Relaxed structures from a DFT study of an ordered monolayer of the silanetriol C18H40O3Si (O-H* + R-Si(OH)3 → O-Si(OH)2R* + H2O, R = octadecyl) on hydroxylated α-Al2O3(0001), with 15.3 bridging OH per nm²

They can include metastable forms, forms that only their symmetry keeps from distorting, and reference structures, such as a clean host or a free molecule. Many lattices were held, and may come from another functional. Learned potentials proposed many of the starting structures, and made any amorphous part.

A free molecule (18 C, 40 H, 3 O and 1 Si atoms), relaxed in rev-vdW-DF2:
62
pbc="F F F"
O 1.411 -1.405 -11.069
Si 0.454 -0.06 -11.146
O -0.463 -0.002 -12.53
O 1.396 1.296 -11.241
C -0.558 -0.096 -9.587
C 0.282 -0.053 -8.299
C -0.566 -0.071 -7.026
C 0.267 -0.023 -5.746
C -0.572 -0.042 -4.468
C 0.267 -0.001 -3.192
C -0.565 -0.011 -1.909
C 0.282 0.01 -0.637
C -0.544 0.003 0.649
C 0.308 0.012 1.918
C -0.514 0.009 3.207
C 0.341 0.016 4.474
C -0.479 0.019 5.764
C 0.377 0.032 7.031
C -0.442 0.045 8.321
C 0.414 0.067 9.587
C -0.404 0.092 10.878
C 0.464 0.123 12.136
H 2.14 -1.486 -11.706
H -1.023 -0.763 -12.751
H 1.185 1.926 -11.95
H -1.185 -1.007 -9.594
H -1.259 0.758 -9.61
H 0.978 -0.911 -8.287
H 0.914 0.853 -8.301
H -1.266 0.786 -7.042
H -1.197 -0.981 -7.022
H 0.897 0.886 -5.755
H 0.967 -0.88 -5.735
H -1.269 0.818 -4.476
H -1.206 -0.949 -4.46
H 0.907 0.902 -3.204
H 0.959 -0.864 -3.184
H -1.248 0.859 -1.91
H -1.213 -0.908 -1.901
H 0.962 -0.862 -0.638
H 0.933 0.905 -0.647
H -1.219 0.88 0.655
H -1.201 -0.887 0.657
H 0.98 -0.867 1.912
H 0.968 0.9 1.909
H -1.175 -0.878 3.217
H -1.185 0.889 3.214
H 1.009 -0.866 4.469
H 1.005 0.901 4.461
H -1.141 -0.867 5.78
H -1.149 0.9 5.768
H 1.042 0.916 7.012
H 1.044 -0.851 7.03
H -1.104 -0.842 8.343
H -1.112 0.926 8.318
H 1.081 -0.816 9.595
H 1.08 0.951 9.562
H -1.073 0.971 10.866
H -1.065 -0.794 10.905
H 1.111 1.015 12.147
H 1.119 -0.761 12.186
H -0.146 0.14 13.051

A free molecule (18 C, 40 H, 3 O and 1 Si atoms), relaxed in rev-vdW-DF2:
62
pbc="F F F"
O 1.109 -1.366 -11.195
Si 0.257 0.058 -11.199
O -0.722 0.204 -12.522
O 1.244 1.37 -11.394
C -0.676 0.067 -9.587
C 0.207 0.011 -8.329
C -0.598 0.057 -7.029
C 0.265 0.002 -5.769
C -0.55 0.055 -4.476
C 0.304 -0.002 -3.209
C -0.518 0.047 -1.921
C 0.331 -0.009 -0.652
C -0.492 0.036 0.635
C 0.357 -0.018 1.905
C -0.466 0.026 3.192
C 0.384 -0.026 4.462
C -0.438 0.02 5.75
C 0.414 -0.036 7.019
C -0.407 0.009 8.308
C 0.444 -0.049 9.576
C -0.376 -0.008 10.865
C 0.487 -0.066 12.125
H 1.669 -1.559 -11.965
H -1.408 -0.469 -12.654
H 1.99 1.466 -10.783
H -1.377 -0.789 -9.582
H -1.303 0.976 -9.566
H 0.92 0.858 -8.334
H 0.82 -0.908 -8.348
H -1.316 -0.785 -7.019
H -1.21 0.979 -7.015
H 0.872 -0.924 -5.781
H 0.986 0.841 -5.782
H -1.272 -0.783 -4.467
H -1.156 0.981 -4.466
H 1.025 0.838 -3.215
H 0.912 -0.927 -3.22
H -1.238 -0.793 -1.916
H -1.127 0.971 -1.912
H 1.05 0.832 -0.655
H 0.942 -0.932 -0.662
H -1.104 0.958 0.645
H -1.21 -0.806 0.639
H 1.074 0.825 1.901
H 0.97 -0.941 1.895
H -1.183 -0.817 3.198
H -1.08 0.947 3.201
H 0.997 -0.947 4.452
H 1.102 0.817 4.455
H -1.156 -0.821 5.755
H -1.049 0.943 5.761
H 1.025 -0.958 7.008
H 1.132 0.806 7.015
H -1.018 0.931 8.32
H -1.126 -0.833 8.312
H 1.058 -0.971 9.563
H 1.161 0.794 9.574
H -0.988 0.912 10.875
H -1.092 -0.851 10.865
H 1.086 -0.99 12.152
H -0.124 -0.037 13.039
H 1.188 0.784 12.163

A slab (7 Al, 18 C, 41 H, 14 O and 1 Si atoms), relaxed in rev-vdW-DF2 with the first 5 atoms held:
81
Lattice="4.4914 -1.5559 0 -0.8983 4.6676 0 0 0 54" pbc="T T F"
Al 0.001 0 1
O 2.917 -0.966 1.137
O 1.299 1.069 1.137
O 3.871 1.453 1.137
Al 0.899 2.593 2.002
Al 2.695 0.52 2.3
O -0.217 1.626 3.302
O 2.301 2.115 3.289
O 0.617 4.045 3.305
Al 4.49 -1.554 4.184
Al 0.901 2.596 4.636
O 1.136 0.974 5.498
O 3.851 1.676 5.511
O 2.224 3.574 5.501
Al 2.705 0.505 6.422
Al 0.006 0.007 6.798
O 1.585 -0.44 7.537
H 0.336 2.324 7.489
O 4.142 0.061 7.588
O 2.579 2.079 7.92
H 1.842 -0.487 8.498
H 0.177 1.27 9.165
Si 2.221 2.075 9.539
O 0.914 1.123 9.819
O 1.746 3.662 9.812
H 1.178 3.81 10.591
H 4.029 0.835 10.751
C 3.362 1.675 10.971
H -0.526 4.138 11.131
H 1.805 0.638 12.133
C 2.622 1.367 12.289
H 2.127 2.278 12.681
H 4.061 -0.104 12.918
C 3.589 0.809 13.334
H -0.073 3.084 13.484
H 2.086 -0.189 14.53
C 2.958 0.475 14.685
H 4.347 -1.111 15.135
H 2.558 1.395 15.153
C 3.949 -0.203 15.629
H 0.333 2.017 15.775
H 1.598 3.424 16.851
C 3.376 -0.586 16.991
H -0.61 4.037 17.344
H 2.998 0.318 17.507
C 4.4 -1.293 17.877
H 0.787 0.924 18.012
H 2.093 2.296 19.119
C 2.974 2.955 19.247
H -0.102 2.906 19.538
H 3.505 -0.823 19.794
C -0.468 3.792 20.092
H 1.311 -0.216 20.213
H 2.652 1.134 21.356
C 3.53 1.798 21.47
H 0.472 1.758 21.718
H 3.168 2.68 22.032
C 0.112 2.638 22.285
H 0.991 3.304 22.391
H 3.267 -0.036 23.57
C -0.35 2.193 23.671
H 1.092 0.602 23.907
H 3.779 1.515 24.239
C 0.739 1.486 24.471
H 1.616 2.155 24.559
H 3.909 -1.177 25.782
C 0.292 1.053 25.867
H 1.742 -0.532 26.106
H -0.065 1.937 26.429
C 1.39 0.356 26.665
H 2.266 1.029 26.741
H 3.675 2.369 27.996
C 0.955 -0.065 28.068
H 1.503 3.02 28.319
H 0.602 0.822 28.626
H 2.935 -0.081 28.923
C 1.16 3.916 28.868
H -0.147 2.849 30.254
C 0.725 3.524 30.279
H 1.532 3.011 30.827
H 1.333 -0.254 30.863

A slab (7 Al, 18 C, 41 H, 14 O and 1 Si atoms), relaxed in rev-vdW-DF2 with the first 5 atoms held:
81
Lattice="4.4914 -1.5559 0 -0.8983 4.6676 0 0 0 54" pbc="T T F"
Al 0.001 0 1
O 2.917 -0.966 1.137
O 1.299 1.069 1.137
O 3.871 1.453 1.137
Al 0.899 2.593 2.002
Al 2.695 0.518 2.3
O -0.215 1.626 3.302
O 2.297 2.11 3.305
O 0.611 4.046 3.289
Al 0 0.002 4.181
Al 0.9 2.595 4.639
O 3.085 -1.051 5.494
O 1.112 0.935 5.504
O -0.612 3.238 5.51
Al 2.69 0.534 6.434
Al 3.59 3.109 6.786
O 2.375 2.025 7.523
H 0.396 2.175 7.545
O 4.098 0.026 7.599
O 1.42 -0.387 7.901
H 2.199 2.018 8.497
H 3.661 0.371 9.131
Si 1.702 -0.448 9.543
O 1.254 2.622 9.761
O 2.997 0.501 9.869
H 1.674 2.401 10.612
H 4.341 -0.791 10.713
C 0.529 -0.061 10.953
H 3.524 2.144 11.115
H 2.067 1.011 12.122
C 1.253 0.277 12.274
H 0.856 4.046 12.686
H -0.196 1.75 12.882
C 0.27 0.837 13.304
H 3.031 3.23 13.442
H 1.751 1.842 14.523
C 0.882 1.169 14.664
H 1.285 0.25 15.131
H 3.964 1.183 15.109
C -0.122 1.834 15.603
H 3.502 -0.396 15.745
H 1.321 2.882 16.83
C 0.442 2.223 16.969
H 3.527 2.269 17.314
H 0.818 1.322 17.489
C 3.904 1.375 17.848
H 3.025 0.714 17.98
H 0.814 4.014 19.095
C -0.063 3.35 19.221
H 3.905 -1.274 19.516
H 0.307 2.461 19.766
C 3.374 2.506 20.066
H 2.495 1.842 20.182
H 1.148 0.492 21.338
C -0.627 4.493 21.448
H 3.325 -0.138 21.702
H -0.265 3.609 22.006
C 3.688 -1.02 22.265
H 1.913 2.979 22.369
H 0.54 1.644 23.551
C 4.152 -0.578 23.651
H 2.711 1.016 23.879
H 0.015 0.097 24.221
C 3.066 0.137 24.45
H 2.188 -0.531 24.547
H -0.104 2.815 25.746
C 3.517 0.582 25.84
H 2.064 2.165 26.078
H 3.88 -0.296 26.407
C 2.419 1.279 26.638
H 1.544 0.604 26.716
C 2.854 1.703 28.04
H 3.728 2.378 27.966
H 1.414 3.291 28.291
H 3.205 0.815 28.599
C 1.753 2.392 28.839
H 0.874 1.724 28.892
H 3.954 -1.207 30.228
C 2.187 2.78 30.251
H 2.482 1.889 30.832
H 1.379 3.288 30.802

A slab (7 Al, 18 C, 41 H, 14 O and 1 Si atoms), relaxed in rev-vdW-DF2 with the first 5 atoms held:
81
Lattice="4.4914 -1.5559 0 -0.8983 4.6676 0 0 0 54" pbc="T T F"
Al 0.001 0 1
O 2.917 -0.966 1.137
O 1.299 1.069 1.137
O 3.871 1.453 1.137
Al 0.899 2.593 2.002
Al 2.695 0.52 2.301
O -0.217 1.624 3.302
O 2.299 2.114 3.29
O 0.616 4.043 3.305
Al 4.489 -1.555 4.18
Al 0.899 2.593 4.641
O 1.136 0.968 5.501
O 3.846 1.67 5.508
O 2.218 3.575 5.508
Al 2.705 0.512 6.453
Al -0.896 4.665 6.771
O 1.571 -0.422 7.545
H 0.378 2.256 7.54
O 4.143 0.036 7.605
O 2.547 2.041 7.888
H 0.801 4.029 8.503
H -0.003 1.085 9.208
Si 2.552 2.296 9.533
O 1.037 2.984 9.766
O 0.07 0.347 9.873
H 0.908 3.471 10.6
H 3.491 0.31 10.764
C 2.758 1.099 10.963
H 1.773 0.634 11.111
H -0.48 4.039 12.139
C 3.149 1.804 12.28
H 2.326 2.456 12.634
H -0.139 1.726 13.003
C 3.501 0.782 13.363
H 2.656 0.074 13.486
H 0.155 3.706 14.591
C 3.855 1.386 14.721
H 2.98 1.925 15.135
H 0.706 1.348 15.28
C -0.156 1.889 15.718
H 3.544 -0.431 15.852
H 1.024 3.221 16.948
C 0.246 2.444 17.082
H 1.62 0.842 17.538
H 3.875 1.402 17.549
C 0.772 1.363 18.024
H -0.009 0.59 18.164
H 1.992 2.661 19.254
C 1.218 1.881 19.39
H 2.603 0.269 19.767
H 0.37 2.383 19.894
C 1.765 0.774 20.288
H 0.986 -0.003 20.42
H 3.02 2.027 21.53
C 2.241 1.25 21.659
H 3.626 -0.376 21.986
H 1.406 1.746 22.19
C 2.797 0.122 22.526
H 2.017 -0.654 22.657
H -0.42 2.909 23.77
C 3.289 0.58 23.898
H 0.179 0.502 24.207
H 2.462 1.077 24.441
C 3.842 -0.56 24.751
H 2.161 3.333 24.869
H 0.627 2.202 26.018
C -0.16 1.432 26.131
H 1.218 -0.206 26.43
H 3.505 0.37 26.677
C 0.38 0.277 26.97
H 3.19 2.611 27.063
H 1.638 1.461 28.275
C 0.847 0.691 28.364
H 1.32 3.721 28.671
H 0.012 1.179 28.902
C 1.37 -0.474 29.199
H -0.312 3.417 29.264
C 1.801 -0.064 30.607
H 2.597 0.7 30.572
H 0.956 0.366 31.169
H 1.287 3.745 31.18

A slab (21 Al, 36 C, 85 H, 40 O and 2 Si atoms), relaxed in rev-vdW-DF2 with the first 15 atoms held:
184
Lattice="2.6948 7.7793 0 -5.3896 6.2234 0 0 0 54" pbc="T T F"
Al -0.897 4.668 1
Al -5.389 6.224 1
Al -1.796 9.335 1
O -0.621 3.009 1.137
O -2.472 5.258 1.137
O 0.401 5.737 1.137
O -4.091 7.293 1.137
O -1.519 7.677 1.137
O 1.121 8.369 1.137
O -3.37 9.925 1.137
O -0.498 10.404 1.137
O -2.417 12.344 1.137
Al 0.899 2.594 2.002
Al -3.592 4.149 2.002
Al 0.001 7.261 2.002
Al -1.796 2.076 2.3
Al 1.797 5.187 2.301
Al -2.694 6.742 2.3
O -0.223 1.628 3.3
O -2.191 3.671 3.299
O 0.614 4.047 3.307
O -3.873 5.596 3.301
O -1.114 6.289 3.304
O 1.4 6.781 3.296
O -3.091 8.336 3.285
O -0.279 8.712 3.297
O -2.01 10.958 3.3
Al -0.9 4.668 4.191
Al -5.387 6.228 4.176
Al -1.796 9.331 4.165
Al 0.892 2.597 4.643
Al -3.588 4.145 4.645
Al 0.005 7.261 4.64
O -0.632 3.236 5.531
O -2.276 5.14 5.523
O 0.224 5.643 5.525
O -4.272 7.182 5.47
O -1.521 7.891 5.495
O 1.302 8.247 5.52
O -3.171 9.811 5.483
O -0.649 10.298 5.51
O -2.439 12.558 5.503
Al -2.703 6.746 6.428
Al -3.583 11.397 6.438
Al -1.774 2.06 6.489
Al -1.789 9.336 6.74
Al -0.896 4.678 6.798
Al 2.681 7.777 6.765
O -0.374 1.538 7.639
O 0.669 4.236 7.601
O -3.825 5.753 7.552
O -2.963 8.252 7.64
O -0.268 8.867 7.64
O -2.146 10.897 7.603
H -1.426 11.574 7.59
H 0.383 2.169 7.679
O -1.289 6.242 7.703
H -0.557 6.909 7.712
O -1.948 3.567 7.851
O 1.642 6.709 7.86
H 0.916 4.391 8.54
H -3.92 5.992 8.503
H -2.718 8.012 8.55
H -0.272 9.186 8.569
H -1.884 5.744 9.266
H -2.681 10.812 9.311
Si -1.925 3.569 9.508
Si 1.847 6.591 9.506
O -3.402 11.196 9.883
H -0.17 1.93 9.992
O -2.215 5.137 9.994
O -4.861 5.858 9.971
O -0.566 10.431 9.954
H 0.404 3.577 10.23
H -0.498 7.171 10.201
H -4.034 5.403 10.267
C -0.45 2.906 10.42
C 0.512 7.265 10.631
H 0.724 8.344 10.711
H -0.596 10.139 10.883
H -4.249 7.695 11.89
C -0.564 2.763 11.952
H 0.074 5.618 11.974
C 0.535 6.618 12.042
H -2.851 12.072 11.979
H -1.32 1.999 12.228
H -3.861 9.367 12.305
H -0.893 3.707 12.426
C 0.801 2.331 12.5
C 1.932 6.473 12.656
H -0.115 7.207 12.72
H 2.435 7.455 12.694
H -3.003 6.683 13.547
H -1.8 10.692 13.516
C 1.989 5.811 14.037
C -4.523 8.149 13.971
H 1.24 4.997 14.097
H -2.364 8.234 14.091
H -1.246 12.249 14.143
H 0.053 1.212 14.205
C -3.172 7.499 14.279
C -2.005 11.455 14.296
H 0.701 2.802 14.629
H 1.722 6.533 14.832
H -0.323 9.368 15.04
H -1.583 5.425 15.108
H -2.328 3.114 15.607
C -3.019 6.932 15.688
H -0.855 6.933 15.668
C -1.799 10.821 15.67
C -0.43 10.152 15.817
H -3.847 6.226 15.896
C -1.679 6.221 15.874
H -2.595 10.075 15.858
H -3.117 7.745 16.435
H -1.916 11.595 16.454
H -0.061 4.099 16.647
H 1.246 8.043 16.573
H -0.726 1.782 17.118
H 0.681 5.607 17.192
C -0.198 9.532 17.194
C -1.482 5.611 17.26
C 1.157 8.839 17.339
C -0.139 4.897 17.413
H -1.006 8.806 17.411
H -2.306 4.901 17.473
H -1.562 6.407 18.027
H -0.288 10.321 17.969
H -2.577 12.953 18.127
H -3.886 9.009 18.193
H -4.542 6.69 18.668
C 1.377 8.234 18.726
H -3.151 10.525 18.728
C 0.074 4.292 18.799
H 0.561 7.517 18.946
C -2.665 13.755 18.887
H -0.744 3.578 19.02
C -3.968 9.811 18.953
H 1.289 9.032 19.49
H -0.009 5.091 19.563
H -1.022 11.65 19.699
H -2.316 7.714 19.752
H -2.989 5.392 20.227
C -3.753 9.216 20.344
H -1.591 9.238 20.272
C -2.459 13.158 20.279
C -3.807 4.679 20.452
H 2.113 6.22 20.496
C -2.403 8.522 20.506
H -4.567 8.5 20.567
H -5.246 6.182 21.037
H -3.842 10.021 21.1
H -2.178 2.58 21.229
H -0.769 6.424 21.26
H -1.431 4.09 21.76
H -0.013 7.936 21.768
C -0.899 11.869 21.847
C -2.172 7.934 21.899
C -2.248 3.379 21.994
C -0.824 7.226 22.023
H -2.988 7.224 22.14
H -1.718 11.158 22.076
H -3.671 4.896 22.605
H -0.641 1.244 22.705
H 0.822 5.114 22.699
H -2.24 8.742 22.656
H 0.149 2.731 23.229
H 1.602 6.611 23.21
C -2.01 2.769 23.375
C -0.552 6.621 23.4
C -0.672 2.034 23.479
C 0.796 5.902 23.475
H -0.138 9.847 23.614
H -1.362 5.911 23.658
H -2.057 3.565 24.145
H -0.589 7.418 24.169
C 1.087 5.281 24.84
H -3.337 10.973 24.845
C -0.421 1.413 24.852
H -4.86 7.08 24.877
H 0.305 4.558 25.123
H 1.468 8.491 25.122
H -0.379 2.186 25.637
H 1.127 6.052 25.627

A slab (21 Al, 36 C, 85 H, 40 O and 2 Si atoms), relaxed in rev-vdW-DF2 with the first 15 atoms held:
184
Lattice="1.7966 12.4468 0 -4.4914 1.5559 0 0 0 54" pbc="T T F"
Al -4.49 1.556 1
Al -0.897 4.668 1
Al -1.796 9.335 1
O -1.574 0.59 1.137
O -3.192 2.625 1.137
O -0.621 3.009 1.137
O -2.472 5.258 1.137
O 0.401 5.737 1.137
O -1.519 7.677 1.137
O 1.121 8.369 1.137
O -0.498 10.404 1.137
O -2.417 12.344 1.137
Al -3.592 4.149 2.002
Al 0.001 7.261 2.002
Al -0.897 11.929 2.002
Al -1.795 2.076 2.303
Al -2.695 6.741 2.3
Al 0.9 9.854 2.297
O -0.212 1.621 3.303
O -2.192 3.667 3.293
O -3.875 5.598 3.302
O -1.119 6.293 3.294
O -3.095 8.344 3.301
O -0.28 8.716 3.303
O -2.015 10.956 3.295
O 0.502 11.442 3.298
O -1.181 13.378 3.301
Al -0.899 4.666 4.176
Al -1.796 9.341 4.179
Al -2.695 14 4.183
Al -0.006 7.266 4.637
Al -0.89 11.932 4.637
Al -3.594 4.138 4.65
O -1.363 0.474 5.489
O -3.338 2.513 5.521
O -0.64 3.221 5.514
O -2.276 5.138 5.501
O 0.208 5.631 5.481
O -1.533 7.902 5.493
O -3.192 9.832 5.532
O -0.714 10.301 5.512
O -2.414 12.531 5.513
Al -2.702 6.738 6.401
Al 0.858 9.861 6.44
Al -1.754 2.059 6.497
Al -4.438 1.547 6.769
Al -0.913 4.664 6.774
Al -1.836 9.346 6.783
O -3.837 5.751 7.528
H -0.834 12.562 7.523
O -2.901 1.06 7.644
O -0.35 1.522 7.65
H -4.125 3.752 7.642
O -2.993 8.202 7.627
O -0.295 8.871 7.62
O 0.632 11.361 7.579
O -1.272 6.24 7.666
H -0.496 6.859 7.663
O -1.968 3.574 7.843
O -2.225 10.787 7.868
H -3.577 5.692 8.471
H -2.75 7.943 8.531
H -0.134 9.155 8.542
H 0.678 11.144 8.536
H -1.917 5.895 9.176
Si -2.067 3.719 9.508
Si -2.159 10.884 9.512
H -0.879 12.743 9.468
H -3.68 1.874 9.726
O -2.516 5.342 9.77
O 0.837 9.967 9.882
O -0.991 11.935 10.024
H -1.369 8.547 10.068
H 0.238 3.861 10.162
O -0.675 3.544 10.34
C -3.326 2.675 10.389
H -4.211 3.311 10.536
H 0.63 6.687 10.502
C -1.952 9.339 10.571
H 0.68 10.611 10.6
C -3.183 8.705 11.25
H -1.278 9.682 11.383
H -2.079 1.37 11.612
C -2.895 2.099 11.746
H -2.113 6.895 11.743
H 1.543 11.887 11.666
H 0.708 7.927 11.756
H -0.086 4.942 12.254
C -2.737 7.644 12.266
C -4.08 1.421 12.445
H -2.486 2.897 12.392
H -1.232 12.04 12.876
H -0.208 0.622 12.962
C 0.623 5.357 12.992
H -2.074 8.129 13.011
H 0.776 10.059 13.155
H -2.711 5.107 13.256
C -1.891 12.754 13.409
H 0.045 6.071 13.61
H -0.593 2.95 13.746
C -3.343 5.774 13.874
C 1.402 10.448 13.986
H -1.284 13.171 14.235
H -2.036 10.147 14.324
C 0.044 3.392 14.536
H 0.754 11.15 14.545
H -2.672 6.188 14.655
H -0.003 8.129 14.654
H -3.258 3.165 14.863
C -2.684 10.845 14.891
H -0.618 4.059 15.122
H -1.173 1.009 15.29
C -3.922 3.833 15.445
C 0.627 8.519 15.477
H -2.055 11.232 15.718
H -2.771 8.237 15.797
C -0.547 1.451 16.089
H -0.019 9.21 16.052
H -3.286 4.272 16.239
H -0.714 6.155 16.161
C -3.424 8.92 16.374
H -2.062 13.669 16.443
H -1.218 2.122 16.661
H 0.001 11.517 16.798
C -0.05 0.332 17.007
C -0.089 6.569 16.976
H -2.792 9.32 17.193
H -3.449 6.312 17.31
H -0.748 7.251 17.547
C 0.615 11.947 17.615
H -1.384 4.201 17.697
H -3.931 2.324 17.823
C 0.383 5.435 17.885
H -2.708 11.712 17.961
H -0.065 12.611 18.184
H -0.646 9.555 18.307
C -0.757 4.629 18.504
C 1.099 10.819 18.527
H -3.478 7.412 18.693
H 0.398 2.833 18.851
H -1.421 5.308 19.074
C -0.035 9.984 19.125
H -2.014 2.241 19.218
H -2.785 12.804 19.348
C -0.273 3.505 19.419
H 1.13 8.19 19.462
H -0.716 10.646 19.696
H -1.297 7.6 19.846
C -1.41 2.688 20.032
C 0.456 8.857 20.034
H 0.346 3.937 20.23
H -0.225 0.921 20.427
H -2.096 3.363 20.579
C -0.671 8.03 20.653
H -0.85 12.741 20.711
H 1.076 9.288 20.844
C -0.93 1.58 20.969
H 0.467 6.217 20.973
H -1.34 8.696 21.231
H -1.958 5.689 21.436
C -2.069 0.739 21.545
C -0.172 6.904 21.559
H -0.349 2.028 21.8
H 0.911 11.417 21.938
H -2.775 1.397 22.087
C -1.299 6.113 22.221
H -1.518 10.798 22.179
H 0.485 7.329 22.345
H -0.146 4.313 22.541
C 0.199 12.07 22.478
H -1.935 6.802 22.809
H -2.57 3.712 22.968
C -0.948 11.221 23.028
C -0.804 4.983 23.125
H 0.769 12.511 23.32
H 0.214 9.416 23.417
H -1.657 11.873 23.572
C -1.94 4.173 23.748
H -0.168 5.411 23.923
C -0.482 10.09 23.943
H -1.329 9.483 24.303
H -1.558 3.363 24.39
H -2.592 4.813 24.365
H 0.046 10.486 24.827

A slab (21 Al, 36 C, 85 H, 40 O and 2 Si atoms), relaxed in rev-vdW-DF2 with the first 15 atoms held:
184
Lattice="1.7966 12.4468 0 -4.4914 1.5559 0 0 0 54" pbc="T T F"
Al -4.49 1.556 1
Al -0.897 4.668 1
Al -1.796 9.335 1
O -1.574 0.59 1.137
O -3.192 2.625 1.137
O -0.621 3.009 1.137
O -2.472 5.258 1.137
O 0.401 5.737 1.137
O -1.519 7.677 1.137
O 1.121 8.369 1.137
O -0.498 10.404 1.137
O -2.417 12.344 1.137
Al -3.592 4.149 2.002
Al 0.001 7.261 2.002
Al -0.897 11.929 2.002
Al -1.795 2.076 2.302
Al -2.695 6.743 2.299
Al 0.9 9.853 2.299
O -0.212 1.621 3.303
O -2.192 3.666 3.295
O -3.875 5.596 3.298
O -1.119 6.293 3.293
O -3.095 8.344 3.298
O -0.279 8.717 3.301
O -2.014 10.958 3.297
O 0.504 11.444 3.302
O -1.179 13.378 3.304
Al -4.49 1.554 4.185
Al -0.898 4.669 4.174
Al -1.796 9.339 4.179
Al -3.592 4.141 4.644
Al -0.006 7.265 4.638
Al -0.889 11.931 4.64
O -1.364 0.479 5.501
O -3.344 2.51 5.517
O -0.634 3.22 5.514
O -2.282 5.139 5.498
O 0.214 5.623 5.477
O -1.533 7.904 5.488
O -3.193 9.833 5.529
O -0.711 10.304 5.515
O -2.412 12.533 5.522
Al -2.7 6.737 6.419
Al -1.76 2.072 6.491
Al 0.859 9.858 6.45
Al -4.438 1.54 6.772
Al -0.914 4.663 6.766
Al -1.837 9.344 6.779
H -4.046 3.727 7.542
H -0.828 12.571 7.532
O -3.841 5.773 7.572
O -1.257 6.256 7.622
H -0.472 6.862 7.616
O -2.99 8.207 7.628
O -0.299 8.876 7.618
O 0.635 11.368 7.593
O -2.892 1.07 7.662
O -0.314 1.544 7.651
O -2.034 3.578 7.789
O -2.239 10.787 7.853
H -3.764 5.717 8.55
H -2.756 7.918 8.527
H -0.143 9.139 8.547
H 0.664 11.152 8.551
H -1.639 5.842 9.162
H -0.287 2.341 9.35
H -0.953 12.748 9.422
Si -1.947 3.696 9.478
Si -2.164 10.862 9.499
O -0.422 3.186 9.846
O -2.038 5.286 9.894
O 0.839 9.956 9.885
H -3.8 2.094 9.984
O -1.002 11.931 9.977
H -1.271 8.574 10.077
H 0.76 6.495 10.41
C -3.123 2.737 10.576
C -1.929 9.319 10.556
H 0.7 10.529 10.662
H -3.767 3.488 11.056
C -3.128 8.573 11.18
H -1.752 1.181 11.321
H -1.318 9.702 11.4
C -2.481 1.914 11.702
H -1.863 6.906 11.7
H 0.672 7.728 11.668
H -2.494 13.211 11.753
H 0.265 4.566 12.009
C -2.612 7.545 12.2
H -1.917 2.587 12.374
C -1.781 13.638 12.486
C -3.673 6.633 12.819
H -0.606 11.86 12.827
H -2.077 8.089 13.006
H -4.165 1.924 13.07
H -3.014 11.232 13.079
H -2.337 4.969 13.164
H 0.077 5.679 13.38
C -1.3 12.512 13.392
H -0.168 2.593 13.644
C -3.049 5.583 13.749
C -2.457 11.675 13.933
H -0.716 12.927 14.235
C 0.419 3.113 14.426
H -1.288 9.904 14.359
H -2.445 6.092 14.527
H 0.769 7.71 14.537
H 1.312 10.778 14.452
H -2.739 3.001 14.81
C -2.019 10.559 14.874
H -0.31 3.729 14.989
H -0.611 0.671 15.212
C -3.464 3.624 15.368
C -3.183 9.719 15.392
H -1.477 11.002 15.733
H -2.017 7.955 15.843
H 0.577 8.823 15.898
C -0.03 1.169 16.013
H 0.043 5.771 16.058
H -2.879 4.134 16.159
C -2.74 8.62 16.354
H -1.436 13.474 16.416
H -0.758 1.797 16.563
H 0.669 11.167 16.71
C 0.595 6.233 16.901
C -3.969 1.653 16.956
H -2.186 9.077 17.199
H -2.713 6.038 17.356
H -0.129 6.898 17.41
C 1.223 11.649 17.541
H -0.651 3.84 17.595
H -3.41 2.137 17.781
C -3.439 6.7 17.868
H -2.013 11.491 17.967
H 0.481 12.278 18.071
H 0.08 9.199 18.212
C -0.092 4.305 18.431
C -2.756 12.122 18.492
H -2.882 7.168 18.704
H -3.385 4.117 18.875
H -0.815 4.966 18.947
H -1.307 1.893 19.121
C 0.621 9.679 19.051
H -2.212 12.598 19.331
C 0.38 3.217 19.393
H -2.63 9.514 19.495
H -0.126 10.312 19.57
H -0.557 7.255 19.75
C -0.759 2.369 19.958
C 1.12 8.599 20.012
H -3.553 5.241 20.228
H -4.03 2.204 20.436
H -1.492 3.029 20.461
C 0.002 7.725 20.583
H -0.152 12.392 20.612
H -2.825 10.636 20.847
C -0.29 1.291 20.934
H -3.291 7.524 20.991
H -0.728 8.365 21.115
H -1.222 5.341 21.32
C 0.5 6.633 21.531
C 0.366 12.871 21.466
H 0.234 1.769 21.785
H -2.185 1.068 21.957
H 1.579 11.147 21.953
C -0.629 5.8 22.137
H -0.845 10.469 22.089
H -3.4 8.651 22.347
C 0.823 11.789 22.445
H 0.574 4.052 22.546
H -1.327 6.468 22.679
H -1.851 3.366 22.84
C -0.324 10.917 22.956
C -0.142 4.701 23.082
H 1.338 12.264 23.304
H 0.882 9.16 23.424
H -1.071 11.557 23.461
C -1.28 3.851 23.649
H 0.428 5.162 23.911
C 0.132 9.81 23.906
H -1.987 4.469 24.228
H -0.71 9.172 24.221
H -0.904 3.058 24.315
H 0.593 10.23 24.814
